Relaxed structures from a DFT study of B on Si's site next to interstitial C in Si (Fd-3m)

They can include metastable forms and reference structures, such as a clean host or a free molecule. Learned potentials proposed many of the starting structures, and made any amorphous part.

A periodic cell (BCSi255, charge +1), relaxed in HSE06:
257
Lattice="-10.8781 10.8781 10.8781 10.8781 -10.8781 10.8781 10.8781 10.8781 -10.8781" pbc="T T T"
Si 10.879 10.874 -10.873
Si 9.516 9.515 -9.516
Si 8.159 10.876 -8.155
Si 14.952 6.801 -6.802
Si 6.8 9.518 -6.795
Si 12.23 9.513 -6.801
Si 8.157 8.155 -5.437
Si 13.592 8.158 -5.442
Si 5.451 10.88 -5.427
Si 10.877 10.875 -5.437
Si 4.082 4.084 -4.075
Si 6.797 6.793 -4.083
Si 12.233 6.798 -4.08
Si 4.082 9.521 -4.078
Si 9.52 9.516 -4.075
Si 6.818 12.236 -4.058
Si 4.081 14.961 -4.082
Si 13.59 5.405 -2.753
Si 2.717 5.441 -2.718
Si 8.156 5.437 -2.722
Si 5.44 8.157 -2.722
Si 10.878 8.161 -2.712
Si 2.721 10.882 -2.72
Si 8.19 10.877 -2.687
Si 5.442 13.6 -2.718
Si 4.08 1.36 -1.356
Si 14.952 1.356 -1.358
Si 6.797 4.076 -1.365
Si 12.233 4.078 -1.36
Si 17.684 4.062 -1.367
Si 14.982 6.739 -1.419
Si 4.082 6.799 -1.359
Si 9.516 6.799 -1.359
Si 1.363 9.524 -1.358
Si 6.8 9.518 -1.359
Si 4.079 12.242 -1.361
Si 20.391 1.353 -1.348
Si 1.365 4.084 -1.348
Si 13.592 8.067 -0.091
Si 5.441 0 0.002
Si 16.318 -0.001 -0.001
Si 2.723 2.718 0.006
Si 8.157 2.722 -0.004
Si 13.592 2.717 -0.001
Si 19.036 2.711 0.007
Si 0.007 5.439 0.008
Si 5.44 5.437 -0.002
Si 10.878 5.446 0.002
Si 16.326 5.414 -0.009
Si 2.719 8.157 -0.001
Si 8.155 8.157 -0.001
Si 0.002 10.883 -0.001
Si 5.437 10.878 -0.002
Si 2.717 13.61 -0.013
Si 2.719 19.034 0.002
Si 9.516 -1.357 1.356
Si 1.368 1.351 1.362
Si 6.8 1.364 1.359
Si 12.23 1.358 1.355
Si 17.674 1.356 1.365
Si -1.339 4.058 1.359
Si 4.082 4.081 1.363
Si 9.52 4.083 1.358
Si 14.958 4.071 1.358
Si 1.363 6.801 1.365
Si 6.8 6.799 1.36
Si 12.247 6.806 1.365
Si -1.352 9.517 1.358
Si 4.079 9.516 1.357
Si 9.508 9.521 1.362
Si 1.361 12.245 1.355
Si 6.795 12.238 1.358
Si 4.076 14.959 1.356
Si 1.355 17.675 1.359
Si 5.44 -2.721 2.719
Si 10.879 -2.714 2.715
Si 16.319 -2.718 2.719
Si 2.724 -0.005 2.722
Si 8.159 0.003 2.717
Si 13.602 0.002 2.714
Si 0.013 2.706 2.725
Si 5.451 2.732 2.721
Si 10.877 2.722 2.717
Si 16.318 2.717 2.725
Si -2.687 5.405 2.726
Si 2.721 5.438 2.723
Si 13.601 5.435 2.716
Si 8.189 5.471 2.718
Si 0.002 8.158 2.725
Si 5.437 8.156 2.719
Si 10.943 8.249 2.712
Si -2.717 10.874 2.716
Si 2.716 10.873 2.714
Si 8.15 10.883 2.724
Si -0.003 13.598 2.717
Si 5.433 13.596 2.715
Si 2.715 16.317 2.717
Si -0.013 19.024 2.721
Si 9.513 -4.068 4.073
Si 14.958 -4.076 4.079
Si 6.796 -1.355 4.076
Si 12.246 -1.358 4.071
Si -1.36 1.358 4.083
Si 4.084 1.367 4.078
Si 9.518 1.363 4.078
Si 14.962 1.358 4.087
Si -4.079 4.078 4.084
Si 1.36 4.079 4.083
Si 6.818 4.101 4.078
Si 12.239 4.08 4.077
Si -1.359 6.798 4.083
Si 4.079 6.797 4.084
Si 9.57 6.849 4.072
Si 1.361 9.513 4.086
Si 6.795 9.517 4.079
Si -1.361 12.236 4.077
Si 4.077 12.229 4.071
Si 9.476 12.26 4.101
Si 1.356 14.957 4.078
Si 6.787 14.962 4.073
Si -1.382 17.657 4.077
Si 8.158 -2.712 5.431
Si 13.602 -2.714 5.438
Si 5.44 0.005 5.436
Si 10.89 0.005 5.426
Si -2.717 2.718 5.448
Si 2.721 2.72 5.441
Si 8.161 2.728 5.438
Si 13.6 2.722 5.439
Si 0.001 5.436 5.448
Si 5.442 5.44 5.441
Si 10.887 5.453 5.43
Si -2.728 8.161 5.439
Si 8.164 8.163 5.433
Si -0.003 10.875 5.439
Si 5.433 10.874 5.438
Si -2.734 13.589 5.43
Si 2.714 13.584 5.426
Si -0.009 16.314 5.438
Si 5.431 16.317 5.431
Si 10.86 -5.41 5.457
Si 2.717 8.146 5.451
Si 8.128 13.616 5.457
Si 12.244 6.849 6.747
Si -4.13 12.231 6.747
Si 9.511 -6.792 6.805
Si 6.805 -4.087 6.782
Si 12.243 -4.068 6.804
Si 4.08 -1.361 6.791
Si 9.539 -1.361 6.778
Si 1.361 1.358 6.8
Si 6.799 1.364 6.798
Si 12.238 1.363 6.799
Si -1.355 4.074 6.809
Si 4.081 4.077 6.803
Si 9.523 4.09 6.793
Si -4.08 6.799 6.801
Si 1.361 6.779 6.82
Si 6.804 6.8 6.795
Si -6.802 9.521 6.809
Si -1.365 9.516 6.796
Si 4.076 9.515 6.801
Si 9.514 9.514 6.803
Si 1.356 12.236 6.799
Si 6.787 12.232 6.804
Si 4.08 14.936 6.777
Si -1.371 14.952 6.793
Si 5.448 -2.729 8.133
Si 8.191 0.006 8.126
Si 13.598 5.471 8.127
Si -2.753 10.877 8.127
Si 10.86 -8.141 8.188
Si 8.155 -5.436 8.161
Si 10.885 -2.712 8.159
Si 2.723 -0.004 8.155
Si 0.008 2.71 8.172
Si 5.436 2.719 8.166
Si 10.879 2.728 8.155
Si -2.718 5.437 8.16
Si 2.72 5.408 8.191
Si 8.16 5.441 8.157
Si -5.438 8.157 8.162
Si -0.003 8.155 8.16
Si 5.44 8.157 8.156
Si 10.884 8.163 8.152
Si -8.164 10.883 8.166
Si 2.715 10.876 8.158
Si 8.156 10.88 8.16
Si -5.444 13.591 8.152
Si -0.009 13.596 8.155
Si 5.431 13.59 8.159
Si 9.535 -4.087 9.511
Si 1.369 -1.355 9.526
Si 6.856 -1.385 9.46
Si 4.073 1.35 9.526
Si 9.519 1.364 9.518
Si -4.074 4.076 9.52
Si 6.798 4.081 9.519
Si 12.239 4.101 9.498
Si -6.8 6.799 9.516
Si -1.357 6.793 9.52
Si 4.079 6.797 9.519
Si 9.521 6.8 9.513
Si -9.519 9.517 9.522
Si -4.081 9.518 9.516
Si 1.355 9.518 9.517
Si 6.798 9.515 9.519
Si -1.382 12.236 9.498
Si -1.308 1.353 9.569
Si 1.366 4.028 9.569
Si 5.528 0.004 10.789
Si 8.183 -2.729 10.869
Si -2.714 2.713 10.882
Si 8.15 2.719 10.881
Si -5.438 5.437 10.876
Si 0.006 5.433 10.882
Si 5.44 5.442 10.877
Si 10.875 5.44 10.875
Si -2.718 8.157 10.876
Si 2.719 8.16 10.876
Si 8.161 8.157 10.877
Si -0.013 10.88 10.865
Si 0.065 -0.008 10.969
Si 2.726 2.654 10.969
Si 4.317 -1.6 12
Si 6.857 -4.138 12.213
Si 6.791 1.349 12.244
Si -1.365 4.084 12.234
Si 4.076 4.089 12.24
Si 9.513 4.077 12.236
Si -4.08 6.799 12.235
Si 1.359 6.802 12.237
Si 6.798 6.797 12.238
Si -6.797 9.516 12.238
Si 4.081 9.518 12.235
Si 1.393 1.326 12.462
B 3.212 -0.495 13.104
Si 5.529 -2.81 13.602
Si 5.348 2.654 13.59
Si -2.722 5.441 13.6
Si 2.714 5.446 13.602
Si 8.126 5.407 13.596
Si -0.037 2.755 13.653
C 2.394 0.326 13.923
Si 4.073 -4.072 14.947
Si 6.791 -1.355 14.947
Si 1.393 -1.136 14.924
Si 3.855 1.326 14.924
Si 6.748 4.028 14.951
Si 1.337 4.121 14.98
Si 5.436 -5.432 16.317
Si 2.727 -2.629 16.251
Si 5.348 -0.008 16.251
Si 5.434 5.433 16.311
Si -0.036 0.056 16.353
Si 2.664 2.755 16.353
Si 1.337 1.382 17.719

A periodic cell (BCSi255, net moment 1 μB), relaxed in HSE06:
257
Lattice="-10.8781 10.8781 10.8781 10.8781 -10.8781 10.8781 10.8781 10.8781 -10.8781" pbc="T T T"
Si 10.883 8.167 -8.159
Si 8.157 10.878 -8.158
Si 9.53 6.808 -6.795
Si 6.801 9.515 -6.797
Si 9.515 12.238 -6.797
Si 10.887 5.449 -5.428
Si 8.161 8.156 -5.434
Si 10.873 10.879 -5.433
Si 9.529 4.085 -4.074
Si 6.794 6.789 -4.083
Si 12.24 6.813 -4.061
Si 9.518 9.519 -4.068
Si 6.784 12.241 -4.09
Si 14.95 4.112 -4.046
Si 10.887 2.73 -2.709
Si 16.305 2.729 -2.706
Si 8.159 5.439 -2.72
Si 13.604 5.49 -2.668
Si 5.427 8.149 -2.733
Si 10.884 8.169 -2.696
Si 8.134 10.876 -2.731
Si 5.429 13.604 -2.728
Si 9.53 1.364 -1.351
Si 6.794 4.075 -1.369
Si 4.072 6.766 -1.393
Si 9.512 6.803 -1.355
Si 6.775 9.514 -1.371
Si 4.072 12.242 -1.368
Si 9.479 12.244 -1.376
Si 6.784 14.963 -1.365
Si 14.951 1.365 -1.348
Si 12.24 4.097 -1.346
Si 10.883 0 0.008
Si 16.31 0.001 0.009
Si 2.717 2.71 -0.01
Si 8.161 2.724 -0.003
Si 13.595 2.729 0.01
Si 0.009 5.429 -0.01
Si 5.427 5.426 -0.01
Si 10.884 5.463 0.011
Si 2.722 8.138 -0.02
Si 8.122 8.147 -0.011
Si 0.014 10.876 -0.006
Si 5.424 10.877 -0.006
Si 10.802 10.869 -0.018
Si 2.717 13.61 -0.012
Si 8.133 13.602 -0.004
Si 0.012 16.33 -0.007
Si 9.462 9.507 1.349
Si 4.079 -1.352 1.356
Si 14.957 -1.364 1.367
Si 1.359 1.353 1.356
Si 6.801 1.361 1.357
Si 12.237 1.364 1.366
Si 17.679 1.363 1.359
Si -1.348 4.07 1.356
Si 4.073 4.067 1.355
Si 9.518 4.09 1.36
Si 14.957 4.092 1.365
Si 1.366 6.789 1.353
Si 6.775 6.787 1.356
Si 12.237 6.835 1.378
Si -1.34 9.516 1.358
Si 4.071 9.509 1.351
Si 1.367 12.243 1.355
Si 6.776 12.24 1.357
Si -1.335 14.97 1.358
Si 4.072 14.966 1.356
Si 1.365 17.689 1.357
Si 5.432 -2.711 2.721
Si 2.718 0 2.72
Si 8.157 0 2.72
Si 13.596 0 2.72
Si 0.004 2.711 2.72
Si 5.432 2.71 2.718
Si 10.873 2.726 2.721
Si 16.319 2.726 2.717
Si -2.697 5.429 2.722
Si 2.719 5.429 2.719
Si 8.134 5.427 2.717
Si 13.596 5.456 2.721
Si 10.802 8.141 2.71
Si 0.014 8.152 2.718
Si 5.424 8.152 2.719
Si -2.691 10.878 2.72
Si 2.72 10.878 2.72
Si 8.126 10.878 2.72
Si 0.014 13.604 2.721
Si 5.424 13.604 2.72
Si -2.697 16.327 2.717
Si 2.719 16.327 2.721
Si 12.108 9.571 4.026
Si 4.073 -4.068 4.085
Si 1.359 -1.354 4.084
Si 6.801 -1.361 4.082
Si 12.237 -1.364 4.073
Si 4.079 1.352 4.083
Si 9.515 1.362 4.08
Si 14.957 1.364 4.072
Si -4.08 4.088 4.078
Si 1.366 4.067 4.083
Si 6.784 4.069 4.082
Si 12.235 4.09 4.075
Si -1.335 6.786 4.082
Si 4.072 6.79 4.083
Si 9.479 6.782 4.085
Si -4.017 9.5 4.098
Si 1.367 9.513 4.085
Si 6.776 9.516 4.082
Si -1.34 12.24 4.082
Si 4.071 12.247 4.089
Si 9.462 12.249 4.09
Si -4.045 14.969 4.082
Si 1.366 14.967 4.087
Si 6.775 14.969 4.084
Si 5.427 -5.426 5.449
Si 2.717 -2.71 5.449
Si 8.161 -2.724 5.442
Si 13.595 -2.729 5.429
Si 5.441 -0.002 5.446
Si 10.883 0 5.431
Si 16.31 -0.001 5.43
Si -2.724 2.723 5.44
Si 2.721 2.709 5.447
Si 8.154 2.72 5.442
Si 13.599 2.727 5.429
Si 0.012 5.426 5.446
Si 5.429 5.43 5.446
Si 10.873 5.449 5.434
Si 8.133 8.155 5.443
Si 0.014 10.88 5.445
Si 5.424 10.879 5.446
Si -2.698 13.6 5.442
Si -2.676 8.143 5.454
Si 2.717 8.146 5.452
Si -5.37 10.853 5.46
Si 10.802 10.887 5.457
Si 2.722 13.618 5.459
Si 8.122 13.609 5.451
Si 6.794 -4.075 6.808
Si 12.24 -4.098 6.785
Si 4.079 -1.355 6.812
Si 9.53 -1.364 6.79
Si 14.951 -1.365 6.787
Si 1.357 1.356 6.809
Si 6.799 1.358 6.808
Si 12.244 1.363 6.787
Si -1.359 4.076 6.804
Si 4.076 4.069 6.812
Si 9.519 4.084 6.796
Si 14.954 4.092 6.788
Si -4.073 6.802 6.796
Si 1.365 6.779 6.819
Si 6.784 6.793 6.805
Si 12.239 6.843 6.755
Si -1.335 9.516 6.811
Si 4.072 9.514 6.808
Si 9.479 9.512 6.815
Si -4.045 12.24 6.811
Si 1.366 12.245 6.809
Si 6.775 12.242 6.81
Si 13.603 -5.49 8.108
Si 10.887 -2.73 8.149
Si 8.181 0.002 8.149
Si 13.597 -0.001 8.149
Si 10.89 2.727 8.146
Si 13.592 5.469 8.128
Si -5.443 8.165 8.142
Si 10.873 8.164 8.149
Si -5.438 13.588 8.143
Si 8.159 -5.439 8.159
Si 5.44 -2.71 8.175
Si 2.717 0.001 8.176
Si -0.006 2.714 8.168
Si 5.435 2.713 8.176
Si -2.722 5.438 8.16
Si 2.714 5.409 8.189
Si 8.157 5.44 8.158
Si 0.012 8.151 8.172
Si 5.429 8.152 8.168
Si -2.697 10.876 8.168
Si 2.719 10.879 8.169
Si 8.134 10.881 8.171
Si 6.794 -6.79 9.523
Si 12.24 -6.813 9.5
Si 9.529 -4.085 9.513
Si 6.833 -1.362 9.507
Si 12.244 -1.367 9.509
Si 4.076 1.353 9.544
Si 9.543 1.362 9.506
Si 6.805 4.076 9.521
Si 12.243 4.099 9.498
Si -6.802 6.809 9.506
Si -1.359 6.794 9.521
Si 4.076 6.786 9.529
Si 9.519 6.802 9.514
Si -4.079 9.52 9.51
Si 1.365 9.515 9.531
Si 6.784 9.515 9.529
Si -6.799 12.233 9.506
Si 4.073 -4.002 9.596
Si 1.359 -1.341 9.555
Si 1.361 4.035 9.562
Si 8.161 -8.156 10.873
Si 5.44 -5.423 10.888
Si 8.18 -2.722 10.876
Si 5.508 0.025 10.857
Si 8.202 2.735 10.863
Si -5.449 5.448 10.872
Si -0.006 5.429 10.884
Si 5.435 5.422 10.885
Si -8.157 8.169 10.87
Si -2.724 8.158 10.875
Si 2.721 8.151 10.888
Si 8.154 8.155 10.878
Si -5.437 10.88 10.872
Si 10.873 10.877 10.872
Si 2.747 -2.591 11.007
Si 2.692 2.645 10.953
Si 6.833 -4.091 12.236
Si 6.861 1.378 12.22
Si -1.399 4.096 12.232
Si 4.076 4.054 12.245
Si -4.094 6.809 12.235
Si 1.357 6.788 12.242
Si 6.799 6.79 12.239
Si -1.363 9.516 12.238
Si 9.515 9.518 12.236
Si 1.23 1.307 12.291
Si 4.235 -1.232 12.366
Si 5.508 -2.74 13.623
B 2.083 0 13.598
C 3.556 0 13.598
Si -0.076 2.737 13.607
Si 5.508 2.74 13.573
Si 2.717 5.422 13.596
Si -2.744 5.451 13.6
Si -0.005 8.152 13.597
Si 5.441 8.152 13.6
Si 4.235 1.232 14.829
Si 1.359 4.043 14.939
Si 4.076 -4.054 14.951
Si -1.36 6.788 14.957
Si 4.079 6.786 14.952
Si 2.692 -2.645 16.243
Si 2.747 2.591 16.189
Si 5.435 -5.422 16.311
Si 0.006 5.415 16.307
Si 5.44 5.423 16.307
Si 1.359 1.341 17.641
Si 4.073 4.002 17.599
Si 4.076 -1.353 17.652
Si -1.366 4.075 17.673
Si 2.717 -0.002 19.02
Si 0.006 2.709 19.013
Si 1.357 -1.356 20.386
Si -1.36 1.359 20.386

A periodic cell (BCSi255, charge -1), relaxed in HSE06:
257
Lattice="-10.8781 10.8781 10.8781 10.8781 -10.8781 10.8781 10.8781 10.8781 -10.8781" pbc="T T T"
Si 10.886 8.171 -8.158
Si 8.157 10.878 -8.159
Si 9.536 6.813 -6.795
Si 6.8 9.514 -6.798
Si 9.515 12.238 -6.797
Si 10.89 5.453 -5.425
Si 8.162 8.157 -5.434
Si 10.873 10.88 -5.431
Si 9.531 4.086 -4.073
Si 6.794 6.788 -4.085
Si 12.242 6.817 -4.056
Si 9.518 9.519 -4.067
Si 6.781 12.241 -4.093
Si 14.949 4.116 -4.043
Si 10.89 2.734 -2.706
Si 16.305 2.73 -2.705
Si 8.161 5.44 -2.719
Si 13.609 5.498 -2.661
Si 5.427 8.148 -2.735
Si 10.886 8.175 -2.69
Si 8.129 10.878 -2.735
Si 5.426 13.607 -2.731
Si 6.794 4.074 -1.371
Si 4.071 6.762 -1.397
Si 9.512 6.805 -1.354
Si 6.774 9.514 -1.373
Si 4.071 12.243 -1.37
Si 9.474 12.241 -1.379
Si 6.783 14.964 -1.366
Si 9.536 1.364 -1.346
Si 14.95 1.367 -1.346
Si 12.242 4.103 -1.342
Si 10.886 0.001 0.012
Si 16.308 0.001 0.011
Si 2.718 2.707 -0.014
Si 8.162 2.725 -0.002
Si 13.597 2.733 0.013
Si 0.012 5.425 -0.014
Si 5.427 5.424 -0.011
Si 10.886 5.469 0.016
Si 2.722 8.136 -0.023
Si 8.121 8.149 -0.01
Si 0.013 10.875 -0.006
Si 5.424 10.878 -0.008
Si 10.793 10.876 -0.016
Si 2.716 13.612 -0.014
Si 8.133 13.603 -0.006
Si 0.011 16.33 -0.008
Si 4.07 9.508 1.349
Si 9.46 9.508 1.349
Si 4.078 -1.351 1.354
Si 14.956 -1.365 1.368
Si 1.361 1.351 1.353
Si 6.8 1.361 1.355
Si 12.239 1.366 1.368
Si 17.678 1.364 1.359
Si -1.342 4.065 1.355
Si 4.072 4.066 1.353
Si 9.518 4.092 1.36
Si 14.958 4.099 1.366
Si 1.365 6.788 1.352
Si 6.774 6.786 1.355
Si 12.237 6.848 1.38
Si -1.343 9.518 1.359
Si 1.366 12.244 1.354
Si 6.776 12.241 1.357
Si -1.336 14.969 1.356
Si 4.071 14.968 1.355
Si 1.365 17.691 1.355
Si 5.43 -2.708 2.72
Si 2.72 0 2.719
Si 8.157 0 2.719
Si 13.598 0 2.719
Si 0.008 2.707 2.719
Si 5.43 2.708 2.718
Si 10.873 2.728 2.721
Si 16.32 2.73 2.717
Si -2.689 5.425 2.719
Si 2.718 5.427 2.718
Si 8.129 5.424 2.719
Si 13.595 5.464 2.721
Si 10.793 8.143 2.717
Si 0.013 8.153 2.716
Si 5.424 8.151 2.719
Si -2.699 10.878 2.719
Si 2.72 10.878 2.719
Si 8.125 10.878 2.719
Si 0.013 13.604 2.722
Si 5.424 13.605 2.719
Si -2.689 16.331 2.72
Si 2.718 16.329 2.721
Si 12.098 9.583 4.015
Si 4.072 -4.065 4.086
Si 1.361 -1.351 4.085
Si 6.8 -1.36 4.083
Si 12.239 -1.366 4.07
Si 4.078 1.352 4.085
Si 9.515 1.362 4.079
Si 14.956 1.366 4.071
Si -4.078 4.092 4.077
Si 1.365 4.066 4.084
Si 6.781 4.066 4.082
Si 12.234 4.094 4.073
Si -1.336 6.788 4.083
Si 4.071 6.789 4.084
Si 9.474 6.78 4.082
Si -4.034 9.502 4.095
Si 1.366 9.513 4.085
Si 6.776 9.516 4.082
Si -1.343 12.239 4.08
Si 4.07 12.248 4.089
Si 9.46 12.249 4.09
Si -4.034 14.972 4.077
Si 1.365 14.969 4.087
Si 6.774 14.971 4.084
Si 5.427 -5.424 5.45
Si 8.162 -2.725 5.441
Si 13.597 -2.733 5.426
Si 5.441 -0.002 5.449
Si 10.886 0 5.427
Si 16.308 -0.001 5.427
Si -2.725 2.725 5.439
Si 2.72 2.708 5.45
Si 8.153 2.719 5.444
Si 13.598 2.731 5.427
Si 0.011 5.427 5.447
Si 5.426 5.428 5.448
Si 10.872 5.452 5.433
Si -2.683 8.151 5.447
Si 8.133 8.153 5.444
Si 0.013 10.881 5.445
Si 5.424 10.878 5.446
Si -2.694 13.602 5.443
Si 8.121 13.608 5.449
Si 2.718 -2.707 5.453
Si 2.716 8.145 5.453
Si -5.376 10.872 5.459
Si 10.793 10.88 5.455
Si 2.722 13.62 5.461
Si 12.243 6.854 6.744
Si 6.794 -4.073 6.81
Si 12.242 -4.103 6.781
Si 4.08 -1.353 6.818
Si 9.536 -1.364 6.785
Si 14.95 -1.366 6.785
Si 1.356 1.354 6.813
Si 6.8 1.358 6.811
Si 12.243 1.365 6.785
Si -1.359 4.076 6.805
Si 4.076 4.065 6.816
Si 9.519 4.086 6.795
Si 14.954 4.097 6.785
Si -4.073 6.805 6.793
Si 1.366 6.775 6.822
Si 6.783 6.793 6.805
Si -1.336 9.515 6.809
Si 4.071 9.514 6.809
Si 9.474 9.516 6.818
Si -4.034 12.236 6.813
Si 1.365 12.246 6.81
Si 6.774 12.243 6.812
Si 13.609 -5.498 8.099
Si 10.89 -2.733 8.145
Si 8.19 0 8.144
Si 13.596 -0.001 8.147
Si 10.889 2.728 8.146
Si 13.589 5.476 8.122
Si -5.446 8.17 8.134
Si 10.871 8.165 8.145
Si -5.433 13.585 8.137
Si 8.161 -5.44 8.158
Si 5.446 -2.707 8.179
Si 2.717 0.002 8.183
Si -0.007 2.714 8.171
Si 5.432 2.708 8.182
Si -2.724 5.44 8.157
Si 2.711 5.403 8.195
Si 8.155 5.438 8.159
Si 5.426 8.15 8.17
Si 0.011 8.151 8.171
Si -2.689 10.879 8.172
Si 2.718 10.88 8.17
Si 8.129 10.878 8.174
Si 6.794 -6.788 9.524
Si 12.242 -6.816 9.495
Si 9.531 -4.085 9.512
Si 6.844 -1.357 9.504
Si 12.243 -1.368 9.507
Si 9.542 1.364 9.507
Si 6.805 4.073 9.524
Si 12.245 4.103 9.494
Si -6.802 6.813 9.501
Si -1.359 6.793 9.522
Si 4.076 6.782 9.532
Si 9.519 6.803 9.512
Si -4.078 9.521 9.505
Si 1.365 9.514 9.531
Si 6.781 9.515 9.532
Si -6.799 12.231 9.499
Si 4.074 -3.99 9.608
Si 1.359 -1.339 9.567
Si 4.077 1.348 9.555
Si 1.365 4.025 9.573
Si 8.162 -8.156 10.872
Si 5.446 -5.418 10.891
Si 8.184 -2.724 10.873
Si 5.502 0.006 10.857
Si 8.195 2.728 10.87
Si -0.007 5.426 10.884
Si 5.432 5.415 10.889
Si -5.452 5.451 10.869
Si 2.72 8.148 10.889
Si -8.158 8.17 10.867
Si -2.725 8.159 10.873
Si 8.153 8.154 10.878
Si -5.437 10.881 10.868
Si 10.873 10.876 10.87
Si 2.761 -2.572 11.025
Si 2.691 2.629 10.968
Si 6.844 -4.093 12.24
Si 6.845 1.376 12.221
Si -1.404 4.099 12.235
Si -4.098 6.813 12.234
Si 1.356 6.784 12.243
Si 6.8 6.786 12.24
Si -1.363 9.516 12.237
Si 9.515 9.518 12.235
Si 1.22 1.296 12.302
Si 4.077 4.043 12.25
Si 4.232 -1.201 12.396
Si 5.502 -2.74 13.604
B 2.106 0 13.598
C 3.584 0 13.597
Si -0.086 2.736 13.6
Si 5.502 2.74 13.591
Si 2.717 5.414 13.596
Si -2.749 5.455 13.598
Si 5.441 8.148 13.6
Si -0.005 8.151 13.595
Si 4.232 1.202 14.799
Si 4.077 -4.042 14.945
Si 1.359 4.031 14.937
Si -1.36 6.786 14.957
Si 4.08 6.78 14.95
Si 2.691 -2.629 16.227
Si 2.761 2.572 16.17
Si 5.432 -5.415 16.305
Si 0.008 5.409 16.301
Si 5.446 5.418 16.304
Si 4.077 -1.347 17.64
Si 1.359 1.34 17.628
Si 4.074 3.99 17.587
Si -1.366 4.074 17.671
Si 2.717 -0.002 19.012
Si 0.008 2.704 19.006
Si 1.356 -1.354 20.382
Si -1.36 1.36 20.383
